Relaxed structures from a DFT study of an adlayer of CH2CHCHCH2 on Rh(111)

They can include metastable forms and reference structures, such as a clean host or a free molecule. Learned potentials proposed many of the starting structures, and made any amorphous part.

A slab (C4H6Rh64), relaxed in rev-vdW-DF2 with the first 32 atoms held:
74
Lattice="10.7803 0 0 -5.3901 9.336 0 0 0 25" pbc="T T F"
Rh 0 1.556 6
Rh 2.695 1.556 6
Rh 5.39 1.556 6
Rh 8.085 1.556 6
Rh -1.347 3.89 6
Rh 1.347 3.89 6
Rh 4.043 3.89 6
Rh 6.738 3.89 6
Rh -2.695 6.224 6
Rh 0 6.224 6
Rh 2.695 6.224 6
Rh 5.39 6.224 6
Rh -4.043 8.558 6
Rh -1.348 8.558 6
Rh 1.348 8.558 6
Rh 4.043 8.558 6
Rh 1.347 0.778 8.2
Rh 4.043 0.778 8.2
Rh 6.738 0.778 8.2
Rh 9.433 0.778 8.2
Rh 0 3.112 8.2
Rh 2.695 3.112 8.2
Rh 5.39 3.112 8.2
Rh 8.085 3.112 8.2
Rh -1.347 5.446 8.2
Rh 1.347 5.446 8.2
Rh 4.043 5.446 8.2
Rh 6.738 5.446 8.2
Rh -2.695 7.78 8.2
Rh 0 7.78 8.2
Rh 2.695 7.78 8.2
Rh 5.39 7.78 8.2
Rh 0.003 0 10.361
Rh -1.35 2.34 10.358
Rh 1.344 2.339 10.367
Rh 4.038 2.334 10.358
Rh 6.731 2.333 10.359
Rh -2.693 4.677 10.358
Rh -0.007 4.692 10.387
Rh 2.685 4.675 10.358
Rh 5.384 4.671 10.361
Rh -4.035 7.003 10.361
Rh -1.343 7.015 10.402
Rh 1.326 7.002 10.38
Rh 4.03 7.003 10.365
Rh -2.688 9.331 10.38
Rh -0.018 9.327 10.381
Rh 2.68 9.332 10.365
Rh -0.014 1.557 12.529
Rh 2.683 1.58 12.522
Rh 5.389 1.585 12.516
Rh 8.081 1.561 12.53
Rh -1.367 3.872 12.517
Rh 1.348 3.871 12.522
Rh 4.04 3.898 12.526
Rh 6.728 3.892 12.529
Rh -2.733 6.208 12.516
Rh 2.713 6.23 12.523
Rh 5.381 6.227 12.525
Rh -4.073 8.562 12.523
Rh 1.364 8.586 12.513
Rh 4.037 8.565 12.527
Rh 0.009 6.182 12.734
Rh -1.366 8.6 12.729
C -0.708 8.126 14.747
C 0.592 5.959 14.808
C -0.636 6.668 14.751
C -1.939 8.833 14.804
H -1.567 6.133 14.98
H 1.517 6.507 15.021
H -2.86 8.284 15.028
H 0.224 8.662 14.973
H 3.454 0.541 15.123
H 0.589 4.918 15.135

A slab (C4H6Rh64), relaxed in rev-vdW-DF2 with the first 32 atoms held:
74
Lattice="10.7803 0 0 -5.3901 9.336 0 0 0 25" pbc="T T F"
Rh 0 1.556 6
Rh 2.695 1.556 6
Rh 5.39 1.556 6
Rh 8.085 1.556 6
Rh -1.347 3.89 6
Rh 1.347 3.89 6
Rh 4.043 3.89 6
Rh 6.738 3.89 6
Rh -2.695 6.224 6
Rh 0 6.224 6
Rh 2.695 6.224 6
Rh 5.39 6.224 6
Rh -4.043 8.558 6
Rh -1.348 8.558 6
Rh 1.348 8.558 6
Rh 4.043 8.558 6
Rh 1.347 0.778 8.2
Rh 4.043 0.778 8.2
Rh 6.738 0.778 8.2
Rh 9.433 0.778 8.2
Rh 0 3.112 8.2
Rh 2.695 3.112 8.2
Rh 5.39 3.112 8.2
Rh 8.085 3.112 8.2
Rh -1.347 5.446 8.2
Rh 1.347 5.446 8.2
Rh 4.043 5.446 8.2
Rh 6.738 5.446 8.2
Rh -2.695 7.78 8.2
Rh 0 7.78 8.2
Rh 2.695 7.78 8.2
Rh 5.39 7.78 8.2
Rh 0.012 -0.001 10.374
Rh 2.689 0.011 10.392
Rh 5.367 0 10.374
Rh 8.077 -0.001 10.367
Rh 1.35 2.329 10.377
Rh 4.02 2.322 10.392
Rh 6.722 2.327 10.365
Rh 9.437 2.324 10.367
Rh -0.007 4.669 10.361
Rh 2.691 4.668 10.358
Rh 5.382 4.669 10.364
Rh 8.077 4.677 10.363
Rh -4.042 7.019 10.374
Rh -1.358 7.021 10.371
Rh 1.337 7.006 10.361
Rh 4.041 7.008 10.363
Rh -0.044 1.578 12.524
Rh 5.396 1.556 12.523
Rh 8.072 1.557 12.53
Rh -1.366 3.889 12.525
Rh 1.327 3.923 12.518
Rh 4.046 3.917 12.524
Rh 6.727 3.882 12.53
Rh -2.701 6.187 12.517
Rh 0.004 6.214 12.526
Rh 2.688 6.231 12.525
Rh 5.376 6.229 12.526
Rh 1.343 8.557 12.528
Rh 4.026 8.557 12.529
Rh -4.037 8.548 12.616
Rh -1.343 8.515 12.626
Rh 2.679 1.609 12.688
C -2.018 8.235 14.626
C -3.357 8.837 14.643
C 1.896 0.951 14.701
C 2.974 1.874 14.796
H 0.885 1.327 14.91
H -2.004 7.178 14.925
H 3.971 1.523 15.076
H 2.75 2.893 15.118
H -4.174 8.263 15.105
H -1.214 8.792 15.133

A slab (C4H6Rh64), relaxed in rev-vdW-DF2 with the first 32 atoms held:
74
Lattice="10.7803 0 0 -5.3901 9.336 0 0 0 25" pbc="T T F"
Rh 0 1.556 6
Rh 2.695 1.556 6
Rh 5.39 1.556 6
Rh 8.085 1.556 6
Rh -1.347 3.89 6
Rh 1.347 3.89 6
Rh 4.043 3.89 6
Rh 6.738 3.89 6
Rh -2.695 6.224 6
Rh 0 6.224 6
Rh 2.695 6.224 6
Rh 5.39 6.224 6
Rh -4.043 8.558 6
Rh -1.348 8.558 6
Rh 1.348 8.558 6
Rh 4.043 8.558 6
Rh 1.347 0.778 8.2
Rh 4.043 0.778 8.2
Rh 6.738 0.778 8.2
Rh 9.433 0.778 8.2
Rh 0 3.112 8.2
Rh 2.695 3.112 8.2
Rh 5.39 3.112 8.2
Rh 8.085 3.112 8.2
Rh -1.347 5.446 8.2
Rh 1.347 5.446 8.2
Rh 4.043 5.446 8.2
Rh 6.738 5.446 8.2
Rh -2.695 7.78 8.2
Rh 0 7.78 8.2
Rh 2.695 7.78 8.2
Rh 5.39 7.78 8.2
Rh 2.678 0.01 10.404
Rh 5.376 0.005 10.358
Rh 8.087 0.002 10.36
Rh -1.337 2.328 10.365
Rh 1.354 2.327 10.377
Rh 4.022 2.327 10.389
Rh 6.725 2.335 10.363
Rh -0.001 4.666 10.36
Rh 2.691 4.665 10.36
Rh 5.385 4.671 10.363
Rh 8.078 4.678 10.363
Rh -4.047 7.024 10.389
Rh -1.358 7.011 10.358
Rh 1.342 7.005 10.36
Rh 4.043 7.007 10.36
Rh -5.381 9.334 10.377
Rh -0.04 1.579 12.509
Rh 5.407 1.563 12.524
Rh 8.074 1.562 12.526
Rh -1.358 3.897 12.526
Rh 1.338 3.919 12.522
Rh 4.037 3.91 12.524
Rh 6.734 3.892 12.529
Rh -2.693 6.205 12.524
Rh -0.002 6.223 12.526
Rh 2.687 6.229 12.526
Rh 5.37 6.219 12.524
Rh -1.312 8.538 12.51
Rh 1.348 8.56 12.526
Rh 4.013 8.552 12.522
Rh 2.708 1.571 12.733
Rh -4.049 8.539 12.733
C 1.144 0.048 14.749
C 1.876 1.319 14.749
C 3.291 1.447 14.802
C -3.646 8.097 14.801
H 0.082 0.127 15.003
H 3.914 0.572 15.007
H 1.274 2.199 15.002
H -2.575 7.997 15.005
H 3.713 2.39 15.157
H 6.532 7.258 15.157

A slab (C4H6Rh64), relaxed in rev-vdW-DF2 with the first 32 atoms held:
74
Lattice="10.7803 0 0 -5.3901 9.336 0 0 0 25" pbc="T T F"
Rh 0 1.556 6
Rh 2.695 1.556 6
Rh 5.39 1.556 6
Rh 8.085 1.556 6
Rh -1.347 3.89 6
Rh 1.347 3.89 6
Rh 4.043 3.89 6
Rh 6.738 3.89 6
Rh -2.695 6.224 6
Rh 0 6.224 6
Rh 2.695 6.224 6
Rh 5.39 6.224 6
Rh -4.043 8.558 6
Rh -1.348 8.558 6
Rh 1.348 8.558 6
Rh 4.043 8.558 6
Rh 1.347 0.778 8.2
Rh 4.043 0.778 8.2
Rh 6.738 0.778 8.2
Rh 9.433 0.778 8.2
Rh 0 3.112 8.2
Rh 2.695 3.112 8.2
Rh 5.39 3.112 8.2
Rh 8.085 3.112 8.2
Rh -1.347 5.446 8.2
Rh 1.347 5.446 8.2
Rh 4.043 5.446 8.2
Rh 6.738 5.446 8.2
Rh -2.695 7.78 8.2
Rh 0 7.78 8.2
Rh 2.695 7.78 8.2
Rh 5.39 7.78 8.2
Rh 2.683 0.006 10.364
Rh 5.389 0.002 10.36
Rh 8.089 0.003 10.372
Rh 10.764 0.01 10.382
Rh 1.323 2.326 10.383
Rh 4.036 2.339 10.363
Rh 6.752 2.328 10.377
Rh 9.426 2.34 10.372
Rh -2.688 4.662 10.377
Rh -0.015 4.661 10.375
Rh 2.687 4.673 10.363
Rh 5.393 4.675 10.364
Rh -1.351 7 10.362
Rh 1.345 7.003 10.363
Rh 4.043 7.027 10.388
Rh 6.734 7.005 10.367
Rh 2.702 1.561 12.529
Rh 5.363 1.56 12.527
Rh 1.379 3.913 12.519
Rh 4.043 3.898 12.529
Rh 6.72 3.904 12.525
Rh -2.695 6.23 12.53
Rh -0.006 6.238 12.526
Rh 2.691 6.229 12.526
Rh 5.394 6.221 12.532
Rh 1.32 8.545 12.522
Rh -4.019 8.553 12.525
Rh -1.352 8.565 12.527
Rh 0.003 1.584 12.597
Rh 8.016 1.57 12.557
Rh -1.327 3.914 12.647
Rh 4.053 8.541 12.639
C 9.312 0.952 14.539
H 8.242 1.291 14.603
C -0.489 2.001 14.656
C -0.941 3.403 14.669
C 4.137 8.879 14.733
H 0.466 1.752 15.138
H -1.945 3.563 15.096
H -0.208 4.103 15.086
H 5.119 8.582 15.12
H 3.3 8.31 15.15

A slab (C4H6Rh64), relaxed in rev-vdW-DF2 with the first 32 atoms held:
74
Lattice="10.7803 0 0 -5.3901 9.336 0 0 0 25" pbc="T T F"
Rh 0 1.556 6
Rh 2.695 1.556 6
Rh 5.39 1.556 6
Rh 8.085 1.556 6
Rh -1.347 3.89 6
Rh 1.347 3.89 6
Rh 4.043 3.89 6
Rh 6.738 3.89 6
Rh -2.695 6.224 6
Rh 0 6.224 6
Rh 2.695 6.224 6
Rh 5.39 6.224 6
Rh -4.043 8.558 6
Rh -1.348 8.558 6
Rh 1.348 8.558 6
Rh 4.043 8.558 6
Rh 1.347 0.778 8.2
Rh 4.043 0.778 8.2
Rh 6.738 0.778 8.2
Rh 9.433 0.778 8.2
Rh 0 3.112 8.2
Rh 2.695 3.112 8.2
Rh 5.39 3.112 8.2
Rh 8.085 3.112 8.2
Rh -1.347 5.446 8.2
Rh 1.347 5.446 8.2
Rh 4.043 5.446 8.2
Rh 6.738 5.446 8.2
Rh -2.695 7.78 8.2
Rh 0 7.78 8.2
Rh 2.695 7.78 8.2
Rh 5.39 7.78 8.2
Rh 8.08 0.002 10.365
Rh -1.344 2.343 10.365
Rh 1.344 2.339 10.366
Rh 4.034 2.331 10.364
Rh 6.732 2.336 10.361
Rh -2.697 4.689 10.377
Rh -0.006 4.688 10.377
Rh 2.686 4.675 10.362
Rh 5.386 4.677 10.361
Rh -4.043 7.012 10.37
Rh -1.352 7.003 10.37
Rh 1.328 7.001 10.374
Rh 4.035 7.009 10.363
Rh -5.372 9.332 10.39
Rh -2.701 9.326 10.386
Rh -0.022 9.327 10.381
Rh -0.01 1.579 12.532
Rh 2.689 1.598 12.524
Rh 5.387 1.576 12.526
Rh 8.084 1.568 12.531
Rh -1.357 3.891 12.523
Rh 1.341 3.904 12.531
Rh 4.037 3.899 12.53
Rh 6.723 3.879 12.527
Rh -2.733 6.182 12.55
Rh 2.695 6.229 12.53
Rh 5.353 6.224 12.517
Rh 1.373 8.585 12.516
Rh 4.03 8.568 12.529
Rh 0.015 6.245 12.65
Rh -4.064 8.585 12.649
Rh -1.327 8.566 12.593
H -2.906 6.527 14.623
C -2.662 7.619 14.552
C -0.27 6.853 14.667
C -1.26 7.944 14.65
C -3.765 8.519 14.748
H 1.867 0.184 15.124
H -0.631 5.904 15.094
H 0.701 7.143 15.086
H -0.998 8.897 15.13
H 6.098 8.091 15.167

A slab (C8H12Rh64), relaxed in rev-vdW-DF2 with the first 32 atoms held:
84
Lattice="10.7803 0 0 -5.3901 9.336 0 0 0 25" pbc="T T F"
Rh 0 1.556 6
Rh 2.695 1.556 6
Rh 5.39 1.556 6
Rh 8.085 1.556 6
Rh -1.347 3.89 6
Rh 1.347 3.89 6
Rh 4.043 3.89 6
Rh 6.738 3.89 6
Rh -2.695 6.224 6
Rh 0 6.224 6
Rh 2.695 6.224 6
Rh 5.39 6.224 6
Rh -4.043 8.558 6
Rh -1.348 8.558 6
Rh 1.348 8.558 6
Rh 4.043 8.558 6
Rh 1.347 0.778 8.2
Rh 4.043 0.778 8.2
Rh 6.738 0.778 8.2
Rh 9.433 0.778 8.2
Rh 0 3.112 8.2
Rh 2.695 3.112 8.2
Rh 5.39 3.112 8.2
Rh 8.085 3.112 8.2
Rh -1.347 5.446 8.2
Rh 1.347 5.446 8.2
Rh 4.043 5.446 8.2
Rh 6.738 5.446 8.2
Rh -2.695 7.78 8.2
Rh 0 7.78 8.2
Rh 2.695 7.78 8.2
Rh 5.39 7.78 8.2
Rh 5.404 0.004 10.404
Rh 1.344 2.338 10.351
Rh 4.048 2.334 10.369
Rh 6.716 2.341 10.381
Rh 9.414 2.34 10.363
Rh -0.002 4.692 10.384
Rh 2.696 4.67 10.355
Rh 5.378 4.668 10.377
Rh 8.07 4.671 10.361
Rh -1.336 7.003 10.378
Rh 1.34 7.011 10.401
Rh 4.038 6.992 10.372
Rh 6.733 6.992 10.368
Rh -2.685 9.327 10.357
Rh 2.676 9.332 10.38
Rh 5.374 9.331 10.357
Rh 2.654 1.548 12.514
Rh -0.006 1.558 12.52
Rh 8.094 1.57 12.517
Rh -1.354 3.872 12.514
Rh 1.339 3.861 12.511
Rh -2.696 6.244 12.506
Rh 2.711 6.192 12.501
Rh -4.053 8.573 12.517
Rh -1.384 8.586 12.511
Rh 4.06 8.574 12.517
Rh 5.363 1.569 12.625
Rh 4.019 3.878 12.6
Rh 6.745 3.919 12.603
Rh 5.402 6.251 12.627
Rh -0.012 6.185 12.733
Rh 1.366 8.565 12.72
C 4.856 3.451 14.598
C 5.956 4.399 14.616
C 5.122 2.019 14.682
C 5.665 5.831 14.681
C 0.651 6.619 14.746
C -0.626 6.002 14.8
C 0.83 8.069 14.754
C 2.117 8.673 14.756
H 2.997 8.041 14.926
H 3.874 3.814 14.959
H 6.918 4.045 15.029
H 1.54 6.015 14.972
H -1.506 6.619 15.017
H -0.042 8.665 15.047
H 7.625 0.363 15.108
H 4.293 1.423 15.083
H 6.092 1.76 15.129
H -0.701 4.961 15.124
H 4.686 6.088 15.114
H 6.47 6.456 15.087

A slab (C8H12Rh64), relaxed in rev-vdW-DF2 with the first 32 atoms held:
84
Lattice="10.7803 0 0 -5.3901 9.336 0 0 0 25" pbc="T T F"
Rh 0 1.556 6
Rh 2.695 1.556 6
Rh 5.39 1.556 6
Rh 8.085 1.556 6
Rh -1.347 3.89 6
Rh 1.347 3.89 6
Rh 4.043 3.89 6
Rh 6.738 3.89 6
Rh -2.695 6.224 6
Rh 0 6.224 6
Rh 2.695 6.224 6
Rh 5.39 6.224 6
Rh -4.043 8.558 6
Rh -1.348 8.558 6
Rh 1.348 8.558 6
Rh 4.043 8.558 6
Rh 1.347 0.778 8.2
Rh 4.043 0.778 8.2
Rh 6.738 0.778 8.2
Rh 9.433 0.778 8.2
Rh 0 3.112 8.2
Rh 2.695 3.112 8.2
Rh 5.39 3.112 8.2
Rh 8.085 3.112 8.2
Rh -1.347 5.446 8.2
Rh 1.347 5.446 8.2
Rh 4.043 5.446 8.2
Rh 6.738 5.446 8.2
Rh -2.695 7.78 8.2
Rh 0 7.78 8.2
Rh 2.695 7.78 8.2
Rh 5.39 7.78 8.2
Rh 2.693 0.007 10.351
Rh 5.382 0.001 10.364
Rh 8.083 0.007 10.351
Rh 10.773 0 10.363
Rh -1.353 2.359 10.378
Rh 1.348 2.351 10.351
Rh 4.037 2.36 10.379
Rh 6.737 2.351 10.351
Rh -2.691 4.679 10.397
Rh -0.01 4.669 10.371
Rh 2.699 4.679 10.397
Rh 5.38 4.669 10.371
Rh -1.36 6.993 10.372
Rh 1.348 6.987 10.383
Rh 4.03 6.993 10.371
Rh 6.739 6.987 10.383
Rh 0.007 1.549 12.517
Rh 5.396 1.549 12.518
Rh 2.683 1.552 12.512
Rh 8.073 1.552 12.511
Rh 1.332 3.876 12.504
Rh 6.721 3.876 12.504
Rh -0.01 6.241 12.501
Rh 5.382 6.242 12.501
Rh -4.066 8.585 12.518
Rh -1.354 8.583 12.512
Rh 1.323 8.586 12.517
Rh 4.037 8.584 12.512
Rh -1.329 3.866 12.733
Rh 4.061 3.868 12.735
Rh -2.737 6.271 12.738
Rh 2.651 6.273 12.735
C -1.424 4.68 14.746
C 3.971 4.705 14.745
C -2.659 5.457 14.745
C 2.735 5.481 14.746
C -1.408 3.26 14.803
C 3.989 3.286 14.811
C -2.679 6.876 14.809
C 2.715 6.9 14.801
H 3.062 2.749 15.038
H 8.444 2.723 15.025
H 1.818 4.922 14.976
H 7.203 4.897 14.966
H -0.507 5.236 14.981
H 4.888 5.264 14.969
H -1.751 7.414 15.034
H 3.642 7.441 15.02
H -0.498 2.748 15.126
H 4.9 2.777 15.136
H -3.59 7.384 15.133
H 1.803 7.409 15.123

A slab (C8H12Rh64), relaxed in rev-vdW-DF2 with the first 32 atoms held:
84
Lattice="10.7803 0 0 -5.3901 9.336 0 0 0 25" pbc="T T F"
Rh 0 1.556 6
Rh 2.695 1.556 6
Rh 5.39 1.556 6
Rh 8.085 1.556 6
Rh -1.347 3.89 6
Rh 1.347 3.89 6
Rh 4.043 3.89 6
Rh 6.738 3.89 6
Rh -2.695 6.224 6
Rh 0 6.224 6
Rh 2.695 6.224 6
Rh 5.39 6.224 6
Rh -4.043 8.558 6
Rh -1.348 8.558 6
Rh 1.348 8.558 6
Rh 4.043 8.558 6
Rh 1.347 0.778 8.2
Rh 4.043 0.778 8.2
Rh 6.738 0.778 8.2
Rh 9.433 0.778 8.2
Rh 0 3.112 8.2
Rh 2.695 3.112 8.2
Rh 5.39 3.112 8.2
Rh 8.085 3.112 8.2
Rh -1.347 5.446 8.2
Rh 1.347 5.446 8.2
Rh 4.043 5.446 8.2
Rh 6.738 5.446 8.2
Rh -2.695 7.78 8.2
Rh 0 7.78 8.2
Rh 2.695 7.78 8.2
Rh 5.39 7.78 8.2
Rh 5.378 0.005 10.381
Rh 8.072 0.003 10.363
Rh -1.354 2.349 10.355
Rh 1.348 2.337 10.357
Rh 4.046 2.356 10.384
Rh 6.721 2.352 10.373
Rh -0.005 4.692 10.376
Rh 2.698 4.672 10.367
Rh 5.378 4.67 10.388
Rh 8.071 4.679 10.366
Rh -1.343 7.011 10.399
Rh 1.341 6.995 10.382
Rh 4.045 6.994 10.366
Rh 6.736 6.995 10.362
Rh -2.681 9.33 10.384
Rh 5.389 9.334 10.352
Rh -0.019 1.557 12.52
Rh 2.652 1.565 12.511
Rh 5.405 1.576 12.511
Rh 8.087 1.561 12.524
Rh -1.349 3.879 12.511
Rh 1.319 3.879 12.503
Rh -2.704 6.24 12.498
Rh 2.685 6.247 12.511
Rh -4.086 8.571 12.515
Rh 1.378 8.578 12.509
Rh 4.037 8.576 12.521
Rh 6.774 3.903 12.637
Rh 5.404 6.223 12.615
Rh 3.988 3.88 12.692
Rh 0.019 6.214 12.734
Rh -1.384 8.607 12.736
C 6.647 4.587 14.638
C 5.488 5.495 14.64
C 4.146 4.926 14.688
C -0.06 7.033 14.746
C 3.849 3.538 14.798
C -0.049 5.613 14.803
C -1.288 7.823 14.753
C -1.282 9.243 14.796
H 3.334 5.644 14.876
H 5.052 0.424 15.006
H -0.971 5.073 15.04
H 7.576 5.072 14.966
H -2.216 7.291 14.996
H 0.867 7.579 14.965
H 3.209 0.431 15.127
H 4.632 2.844 15.112
H 2.841 3.251 15.111
H 0.862 5.103 15.129
H 5.601 6.48 15.117
H 6.522 3.623 15.158

A slab (C8H12Rh64), relaxed in rev-vdW-DF2 with the first 32 atoms held:
84
Lattice="10.7803 0 0 -5.3901 9.336 0 0 0 25" pbc="T T F"
Rh 0 1.556 6
Rh 2.695 1.556 6
Rh 5.39 1.556 6
Rh 8.085 1.556 6
Rh -1.347 3.89 6
Rh 1.347 3.89 6
Rh 4.043 3.89 6
Rh 6.738 3.89 6
Rh -2.695 6.224 6
Rh 0 6.224 6
Rh 2.695 6.224 6
Rh 5.39 6.224 6
Rh -4.043 8.558 6
Rh -1.348 8.558 6
Rh 1.348 8.558 6
Rh 4.043 8.558 6
Rh 1.347 0.778 8.2
Rh 4.043 0.778 8.2
Rh 6.738 0.778 8.2
Rh 9.433 0.778 8.2
Rh 0 3.112 8.2
Rh 2.695 3.112 8.2
Rh 5.39 3.112 8.2
Rh 8.085 3.112 8.2
Rh -1.347 5.446 8.2
Rh 1.347 5.446 8.2
Rh 4.043 5.446 8.2
Rh 6.738 5.446 8.2
Rh -2.695 7.78 8.2
Rh 0 7.78 8.2
Rh 2.695 7.78 8.2
Rh 5.39 7.78 8.2
Rh 8.076 4.679 10.347
Rh 5.396 0.001 10.376
Rh 1.341 2.343 10.35
Rh 4.039 2.349 10.371
Rh 6.727 2.345 10.352
Rh 9.424 2.34 10.356
Rh 0.006 4.694 10.38
Rh 2.7 4.673 10.377
Rh 5.371 4.675 10.397
Rh -1.341 7.005 10.368
Rh 1.345 7.007 10.403
Rh 4.037 6.991 10.38
Rh 6.723 6.991 10.384
Rh -2.692 9.333 10.359
Rh 2.679 9.32 10.383
Rh 5.375 9.332 10.353
Rh -0.01 1.559 12.521
Rh 2.664 1.559 12.512
Rh 5.387 1.575 12.505
Rh 8.084 1.573 12.512
Rh -1.356 3.872 12.511
Rh 1.326 3.869 12.514
Rh 6.769 3.882 12.508
Rh -2.7 6.232 12.505
Rh 2.685 6.219 12.509
Rh -4.047 8.585 12.513
Rh -1.388 8.598 12.507
Rh 4.043 8.581 12.513
Rh 4.013 3.87 12.729
Rh -0.024 6.191 12.726
Rh 5.419 6.257 12.74
Rh 1.34 8.598 12.729
C 5.403 5.379 14.732
C 0.551 8.165 14.717
C 4.164 3.173 14.774
C 4.172 4.595 14.757
C -0.743 5.99 14.762
C 0.484 6.707 14.755
C 5.419 6.796 14.825
C 1.775 8.881 14.817
H 6.335 4.824 14.91
H -1.677 6.541 14.931
H -0.394 8.701 14.888
H 5.103 2.64 14.962
H 3.26 5.131 15.043
H 7.149 0.596 15.117
H 3.265 2.65 15.11
H -0.751 4.955 15.112
H 1.4 6.187 15.054
H 4.5 7.321 15.101
H 6.337 7.302 15.133
H 2.681 8.344 15.111

A slab (C12H18Rh64), relaxed in rev-vdW-DF2 with the first 32 atoms held:
94
Lattice="10.7803 0 0 -5.3901 9.336 0 0 0 25" pbc="T T F"
Rh 0 1.556 6
Rh 2.695 1.556 6
Rh 5.39 1.556 6
Rh 8.085 1.556 6
Rh -1.347 3.89 6
Rh 1.347 3.89 6
Rh 4.043 3.89 6
Rh 6.738 3.89 6
Rh -2.695 6.224 6
Rh 0 6.224 6
Rh 2.695 6.224 6
Rh 5.39 6.224 6
Rh -4.043 8.558 6
Rh -1.348 8.558 6
Rh 1.348 8.558 6
Rh 4.043 8.558 6
Rh 1.347 0.778 8.2
Rh 4.043 0.778 8.2
Rh 6.738 0.778 8.2
Rh 9.433 0.778 8.2
Rh 0 3.112 8.2
Rh 2.695 3.112 8.2
Rh 5.39 3.112 8.2
Rh 8.085 3.112 8.2
Rh -1.347 5.446 8.2
Rh 1.347 5.446 8.2
Rh 4.043 5.446 8.2
Rh 6.738 5.446 8.2
Rh -2.695 7.78 8.2
Rh 0 7.78 8.2
Rh 2.695 7.78 8.2
Rh 5.39 7.78 8.2
Rh 2.686 0.009 10.383
Rh 5.385 0.012 10.385
Rh 10.77 0.006 10.38
Rh -1.332 2.329 10.412
Rh 1.337 2.335 10.385
Rh 4.036 2.328 10.378
Rh 6.736 2.34 10.376
Rh -0.014 4.667 10.381
Rh 2.683 4.668 10.372
Rh 5.398 4.662 10.359
Rh 8.084 4.658 10.379
Rh -4.048 7.012 10.362
Rh -1.344 7.005 10.366
Rh 1.337 7 10.38
Rh 4.014 6.996 10.368
Rh 2.679 9.334 10.359
Rh 8.089 1.518 12.498
Rh 1.318 3.895 12.495
Rh 4.023 3.903 12.484
Rh 5.374 6.245 12.488
Rh -2.705 6.26 12.504
Rh -1.382 8.591 12.514
Rh 3.995 8.556 12.491
Rh 2.696 1.585 12.602
Rh -1.394 3.884 12.646
Rh 6.702 3.943 12.644
Rh -0.025 6.239 12.597
Rh -4.07 8.53 12.605
Rh 1.293 8.579 12.62
Rh 5.415 1.589 12.652
Rh 2.709 6.202 12.707
Rh 0.018 1.536 12.754
C 0.534 6.659 14.625
C 0.644 8.124 14.594
C 2.362 1.864 14.664
C 5.968 2.034 14.667
C 6.148 3.482 14.704
C -2.044 3.654 14.667
C 7.384 4.208 14.701
C 1.76 5.868 14.7
C -4.533 8.655 14.659
C 0.171 0.614 14.757
C 0.897 1.842 14.762
C 3.074 6.407 14.801
H 6.869 1.454 14.916
H 8.801 2.59 14.939
H 1.626 4.804 14.933
H -0.293 8.632 14.87
H 2.817 2.805 15.003
H 5.265 4.063 14.997
H 7.309 5.267 14.983
H 5.632 7.803 14.975
H 2.87 0.999 15.118
H -0.344 6.225 15.126
H 3.211 7.458 15.07
H -3.539 8.615 15.133
H 1.489 8.566 15.149
H 9.928 0.623 15.15
H 5.094 1.674 15.226
H 0.395 2.728 15.16
H -1.308 4.254 15.221
H 3.873 5.75 15.157

A slab (C12H18Rh64), relaxed in rev-vdW-DF2 with the first 32 atoms held:
94
Lattice="10.7803 0 0 -5.3901 9.336 0 0 0 25" pbc="T T F"
Rh 0 1.556 6
Rh 2.695 1.556 6
Rh 5.39 1.556 6
Rh 8.085 1.556 6
Rh -1.347 3.89 6
Rh 1.347 3.89 6
Rh 4.043 3.89 6
Rh 6.738 3.89 6
Rh -2.695 6.224 6
Rh 0 6.224 6
Rh 2.695 6.224 6
Rh 5.39 6.224 6
Rh -4.043 8.558 6
Rh -1.348 8.558 6
Rh 1.348 8.558 6
Rh 4.043 8.558 6
Rh 1.347 0.778 8.2
Rh 4.043 0.778 8.2
Rh 6.738 0.778 8.2
Rh 9.433 0.778 8.2
Rh 0 3.112 8.2
Rh 2.695 3.112 8.2
Rh 5.39 3.112 8.2
Rh 8.085 3.112 8.2
Rh -1.347 5.446 8.2
Rh 1.347 5.446 8.2
Rh 4.043 5.446 8.2
Rh 6.738 5.446 8.2
Rh -2.695 7.78 8.2
Rh 0 7.78 8.2
Rh 2.695 7.78 8.2
Rh 5.39 7.78 8.2
Rh 2.682 0.006 10.394
Rh 8.075 0.005 10.401
Rh 1.346 2.333 10.381
Rh 4.034 2.324 10.372
Rh 6.741 2.338 10.397
Rh 9.423 2.325 10.371
Rh -0.006 4.673 10.358
Rh 2.697 4.678 10.361
Rh 5.396 4.664 10.37
Rh 8.067 4.661 10.365
Rh -4.047 7.023 10.377
Rh -1.343 7.003 10.352
Rh 1.348 7.002 10.38
Rh 4.018 7.001 10.383
Rh 0.003 9.332 10.358
Rh 5.384 9.333 10.371
Rh -0.012 1.581 12.503
Rh 5.367 1.551 12.496
Rh -1.343 3.921 12.496
Rh 1.327 3.89 12.497
Rh 4.037 3.883 12.49
Rh -2.686 6.226 12.493
Rh 5.391 6.224 12.496
Rh 4.025 8.544 12.5
Rh -1.361 8.556 12.494
Rh -0.016 6.238 12.613
Rh 1.291 8.568 12.619
Rh 8.097 1.523 12.738
Rh 2.686 1.594 12.734
Rh 6.73 3.93 12.737
Rh 2.72 6.192 12.704
Rh -4.059 8.521 12.745
C 0.537 6.673 14.634
C 0.741 8.134 14.625
C 2.036 1.13 14.743
C 7.435 3.495 14.733
C 1.713 5.813 14.692
C -3.394 9.008 14.749
C 8.73 1.336 14.787
C 3.247 1.873 14.792
C 7.498 2.04 14.75
C 6.205 4.202 14.803
C 3.058 6.268 14.807
C -4.613 8.28 14.811
H 8.373 4.029 14.94
H 1.514 4.749 14.886
H -0.156 8.69 14.935
H 4.18 1.357 15.041
H 6.574 1.513 15.015
H 1.096 1.644 14.978
H 9.646 1.9 14.996
H -2.455 8.49 14.982
H 3.203 2.914 15.123
H 5.298 3.653 15.069
H 6.218 5.244 15.126
H 3.812 5.551 15.139
H -0.364 6.278 15.128
H 3.254 7.296 15.124
H 5.247 8.816 15.052
H 8.733 0.307 15.151
H 6.192 7.245 15.155
H 1.615 8.493 15.192
